Relaxed structures: F-43m CdSe(110) on I-42d AgAlTe2(110)

2 cells of CdSe(110) on 1 of AgAlTe2(110), with [1-1-2] along [1-11]; the film is strained by +3.7% and −1.6% in the plane and −0.6% along its normal. The learned potential PET-MAD placed the film on the substrate, for up to three pairs of terminations. DFT then relaxed up to 6 Å on each side of the interface, with the rest of the substrate held and the rest of the film rigid, and the same atoms of each slab alone.

The interface (9 Ag, 9 Al, 22 Cd, 22 Se and 18 Te atoms), relaxed in r2SCAN+rVV10:
80
Lattice="7.5008 0 0 -2.1458 7.1874 0 0 0 56" pbc="T T F"
Te 0.201 2.845 6.85
Te 2.62 6.291 7.497
Ag 7.16 0.499 8.118
Al 2.142 3.804 8.112
Ag -0.656 3.458 9.399
Te 3.977 2.705 9.587
Al 3.734 0.082 9.676
Te -0.849 6.293 9.823
Te 2.865 6.362 11.811
Al 0 0 11.902
Ag 2.677 3.594 11.902
Te 0.079 2.622 11.993
Ag 3.75 0 14.143
Al -1.073 3.594 14.143
Te -0.994 6.216 14.052
Te 3.938 2.768 14.233
Te 0.187 2.768 16.293
Ag 0 0 16.383
Al 2.677 3.594 16.383
Te 2.756 6.216 16.474
Te 3.829 2.622 18.533
Al 3.75 0 18.624
Ag -1.073 3.594 18.624
Te -0.886 6.362 18.715
Te 2.881 6.321 20.73
Ag 2.712 3.536 20.925
Al 5.349 7.185 20.85
Te 0.073 2.623 20.983
Te -0.978 6.218 22.977
Ag 1.634 7.146 23.033
Al 6.406 3.604 23.114
Te 3.934 2.736 23.296
Te 0.211 2.784 25.275
Ag -2.111 7.181 25.291
Al 2.729 3.701 25.433
Te 2.784 6.266 25.363
Se 3.727 2.78 27.443
Cd 6.261 3.802 27.528
Cd 3.544 0.027 27.566
Se -1.084 6.407 27.575
Cd 2.462 3.756 29.638
Cd 7.334 0.118 29.689
Se -0.02 2.784 29.657
Se 2.687 6.399 29.728
Cd 3.554 0.145 31.837
Se 3.733 2.805 31.776
Cd 6.246 3.719 31.809
Se -1.07 6.376 31.837
Cd 7.325 0.127 33.955
Se -0.002 2.791 33.953
Cd 2.502 3.721 33.955
Se 2.676 6.385 33.953
Cd 3.575 0.127 36.103
Se 3.749 2.791 36.102
Cd 6.252 3.721 36.103
Se -1.075 6.385 36.102
Se -0.002 2.791 38.25
Se 2.676 6.385 38.25
Cd 7.325 0.127 38.251
Cd 2.502 3.721 38.251
Cd 3.575 0.127 40.4
Se 3.749 2.791 40.398
Cd 6.252 3.721 40.4
Se -1.075 6.385 40.398
Cd 7.325 0.127 42.548
Se -0.002 2.791 42.546
Cd 2.502 3.721 42.548
Se 2.676 6.385 42.546
Cd 3.546 0.15 44.647
Cd 6.223 3.744 44.647
Se 3.717 2.816 44.721
Se -1.106 6.409 44.721
Se -0.021 2.803 46.8
Se 2.657 6.396 46.8
Cd 7.306 0.14 46.935
Cd 2.483 3.733 46.935
Cd 3.187 0.414 48.459
Cd 5.864 4.007 48.459
Se 3.614 2.89 49.147
Se -1.21 6.483 49.147

The strained slab of F-43m CdSe(110) alone (22 Cd and 22 Se atoms), relaxed in r2SCAN+rVV10:
44
Lattice="7.5008 0 0 -2.1458 7.1874 0 0 0 35.84" pbc="T T F"
Se 3.624 2.886 7.023
Se -1.2 6.48 7.024
Cd 3.193 0.412 7.71
Cd 5.871 4.005 7.709
Cd 7.316 0.134 9.236
Cd 2.493 3.728 9.236
Se -0.012 2.8 9.367
Se 2.666 6.393 9.367
Se 3.725 2.809 11.446
Se -1.098 6.403 11.446
Cd 3.556 0.14 11.521
Cd 6.234 3.733 11.521
Cd 7.336 0.121 13.625
Se 0.009 2.785 13.623
Cd 2.513 3.715 13.625
Se 2.687 6.379 13.623
Cd 3.586 0.121 15.773
Se 3.76 2.785 15.771
Cd 6.263 3.715 15.773
Se -1.064 6.379 15.771
Cd 7.336 0.121 17.921
Se 0.009 2.785 17.919
Cd 2.513 3.715 17.921
Se 2.687 6.379 17.919
Cd 3.586 0.121 20.069
Se 3.76 2.785 20.068
Cd 6.263 3.715 20.069
Se -1.064 6.379 20.068
Cd 7.336 0.121 22.217
Se 0.009 2.785 22.216
Cd 2.513 3.715 22.217
Se 2.687 6.379 22.216
Cd 3.557 0.144 24.317
Cd 6.234 3.738 24.317
Se 3.728 2.81 24.391
Se -1.095 6.403 24.391
Se -0.01 2.796 26.469
Se 2.668 6.39 26.469
Cd 7.317 0.134 26.605
Cd 2.494 3.727 26.605
Cd 3.198 0.408 28.128
Cd 5.875 4.001 28.128
Se 3.625 2.884 28.817
Se -1.198 6.477 28.817
